Relaxed point defects in MgTe (P63mc)

Each is one defect in a periodic cell, named by the atoms that it adds and removes. Nearby atoms may have rearranged, and its site needn't be the most stable one. Unless it was free, the lattice is the bulk crystal's, which may come from another functional.

One interstitial H atom (HMg24Te24, charge +1), loosely relaxed in r2SCAN:
49
Lattice="9.1595 0 -7.4486 -4.5798 7.9324 -7.4486 4.5798 7.9324 7.4486" pbc="T T T"
Mg 2.193 9.186 -11.154
Mg 4.58 5.308 -11.149
Te 4.546 5.298 -8.361
Te 2.281 9.25 -8.371
Te 6.847 9.248 -8.333
Mg 2.269 6.62 -7.421
Mg 6.814 6.607 -7.427
Mg 0.012 10.588 -7.438
Mg 4.556 10.563 -7.402
Mg 9.132 10.561 -7.415
Mg 6.857 14.491 -7.447
H 9.281 2.615 -6.016
Te 4.609 2.684 -4.676
Te -2.304 6.618 -4.661
Te 6.867 14.524 -4.65
Te 6.878 6.649 -4.633
Te 2.334 6.65 -4.625
Te 0.049 10.578 -4.64
Te 4.591 10.59 -4.614
Te 9.13 10.603 -4.621
Te 9.201 2.646 -4.347
Mg 2.417 1.268 -3.727
Mg 4.609 5.309 -3.705
Mg 0.021 5.428 -3.722
Mg 9.18 5.44 -3.692
Mg -2.131 9.193 -3.654
Mg 11.345 9.202 -3.741
Mg 2.331 9.279 -3.662
Mg 6.857 9.28 -3.663
Mg 0.031 13.213 -3.705
Mg 4.599 13.207 -3.664
Mg -0.026 2.633 -1.401
Te 2.323 1.293 -0.919
Te -0.027 5.336 -0.916
Te 4.587 5.278 -0.915
Te 9.142 5.26 -0.915
Te 6.828 9.248 -0.853
Te 11.377 9.203 -0.933
Te 2.285 9.261 -0.854
Te -0.022 13.189 -0.916
Te 4.568 13.196 -0.854
Mg 2.309 6.596 -0.023
Mg 6.868 6.591 0.021
Mg 9.124 10.597 -0.024
Mg 2.251 14.508 -0.011
Mg 4.559 10.569 0.088
Te 2.336 6.594 2.773
Te 6.9 6.583 2.819
Te 4.595 10.589 3.005

One interstitial H atom (HMg24Te24, charge -1), relaxed in r2SCAN:
49
Lattice="9.1595 0 -7.4486 -4.5798 7.9324 -7.4486 4.5798 7.9324 7.4486" pbc="T T T"
Mg 4.599 5.924 -11.066
Mg 2.849 8.947 -11.067
Mg 6.342 8.948 -11.065
H 4.591 7.943 -10.645
Te 4.586 5.27 -8.322
Te 2.261 9.239 -8.324
Te 6.867 9.266 -8.315
Mg 4.619 2.622 -7.379
Mg 2.311 6.604 -7.411
Mg 6.844 6.628 -7.409
Mg -0.051 10.534 -7.378
Mg 4.554 10.536 -7.408
Mg 9.144 10.62 -7.373
Te 9.18 2.816 -4.832
Te -2.126 6.539 -4.833
Te 6.74 14.463 -4.827
Te 4.817 2.536 -4.598
Te 2.381 6.584 -4.614
Te 6.882 6.699 -4.614
Te -0.203 10.447 -4.594
Te 4.525 10.536 -4.613
Te 9.166 10.838 -4.592
Mg 2.428 1.322 -3.826
Mg 0.083 5.264 -3.776
Mg 9.175 5.368 -3.775
Mg 4.529 13.187 -3.775
Mg 4.663 5.189 -3.74
Mg 2.175 9.259 -3.737
Mg 6.945 9.374 -3.737
Te 2.285 1.316 -1.025
Te 9.125 5.234 -0.979
Te -0.032 5.325 -0.981
Te 11.436 9.249 -1.015
Te -0.009 13.207 -1.014
Te 4.619 13.212 -0.979
Te 4.555 5.245 -0.918
Te 6.899 9.25 -0.916
Te 2.257 9.273 -0.914
Mg -0.009 2.65 -0.152
Mg 2.292 14.529 -0.15
Mg 11.426 6.593 -0.147
Mg 2.27 6.611 -0.038
Mg 6.854 6.585 -0.041
Mg 4.586 10.569 -0.041
Te 6.824 6.572 2.761
Te 2.297 6.693 2.762
Te 4.663 10.559 2.76
Mg 4.526 5.193 3.628
Mg 2.254 9.374 3.629

One interstitial H atom (HMg48Te48, atomic moments summing to 0.5 μB), relaxed in r2SCAN:
97
Lattice="0 0 14.8971 13.7393 7.9324 0 0 15.8648 0" pbc="T T T"
Mg 6.872 6.607 0.007
Mg 11.446 6.612 0.001
Mg 0.002 10.573 0.014
Mg 4.581 10.574 0.002
Mg 6.87 14.541 0.007
Mg 11.455 14.535 0
Mg 9.16 18.503 0.009
H 13.683 10.556 1.372
Te 2.296 6.617 2.801
Te 6.879 6.613 2.808
Te 11.46 6.625 2.808
Te 0.012 10.584 2.815
Te 4.594 10.582 2.803
Te 9.181 10.578 2.792
Te 6.884 14.547 2.808
Te 11.468 14.546 2.807
Te 2.305 14.552 2.802
Te 4.591 18.51 2.803
Te 9.172 18.514 2.809
Te 0.019 2.649 3.422
Mg 4.585 5.292 3.722
Mg 2.306 9.262 3.721
Mg 6.886 9.262 3.713
Mg 0.012 13.231 3.724
Mg 4.591 13.223 3.719
Mg 9.174 13.22 3.719
Mg 6.884 17.192 3.723
Mg 11.458 17.193 3.726
Mg 9.171 21.156 3.723
Mg 0.015 5.391 3.85
Mg 2.391 17.141 3.848
Mg 11.38 9.217 3.851
Te 4.585 5.291 6.525
Te 6.86 9.248 6.517
Te 2.298 9.271 6.524
Te 0.006 13.217 6.526
Te 4.597 13.212 6.522
Te 9.163 13.224 6.521
Te 6.888 17.182 6.525
Te 11.449 17.205 6.528
Te 9.153 21.141 6.525
Te 0.006 5.353 6.638
Te 11.399 9.223 6.639
Te 2.352 17.151 6.638
Mg 0.008 2.644 7.366
Mg 6.876 6.611 7.447
Mg 4.587 10.577 7.447
Mg 6.875 14.543 7.447
Mg 2.328 6.644 7.473
Mg 0.005 10.576 7.454
Mg 9.119 10.591 7.466
Mg 2.306 14.496 7.476
Mg 11.422 14.577 7.469
Mg 4.628 18.523 7.47
Mg 9.162 18.509 7.461
Mg 11.444 22.429 7.467
Te 0.002 2.643 10.215
Te 4.609 2.661 10.26
Te 2.321 6.627 10.263
Te 6.882 6.611 10.252
Te 0.001 10.565 10.258
Te 4.581 10.575 10.25
Te 9.127 10.595 10.255
Te 2.289 14.506 10.266
Te 6.862 14.548 10.251
Te 11.42 14.56 10.261
Te 9.163 18.507 10.263
Te 11.455 22.434 10.257
Mg -0.001 5.309 11.089
Mg 11.427 9.239 11.073
Mg 2.31 17.174 11.093
Mg 4.595 5.296 11.186
Mg 6.859 9.249 11.178
Mg 2.295 9.263 11.183
Mg 0.001 13.2 11.197
Mg 4.587 13.212 11.181
Mg 9.145 13.229 11.185
Mg 6.878 17.185 11.184
Mg 11.448 17.192 11.194
Mg 9.158 21.146 11.189
Te 0 5.358 13.883
Te 11.367 9.203 13.864
Te 2.354 17.148 13.888
Te 4.581 5.288 13.987
Te 6.86 9.246 13.979
Te 2.291 9.26 13.983
Te 4.587 13.214 13.982
Te 9.159 13.221 13.986
Te 6.874 17.182 13.985
Te 11.45 17.186 13.994
Te 9.157 21.144 13.989
Te 13.738 21.15 13.997
Mg 13.722 10.565 14.43
Mg 2.287 6.61 14.888
Mg 9.156 10.57 14.878
Mg 2.296 14.542 14.89
Mg 4.581 18.506 14.891
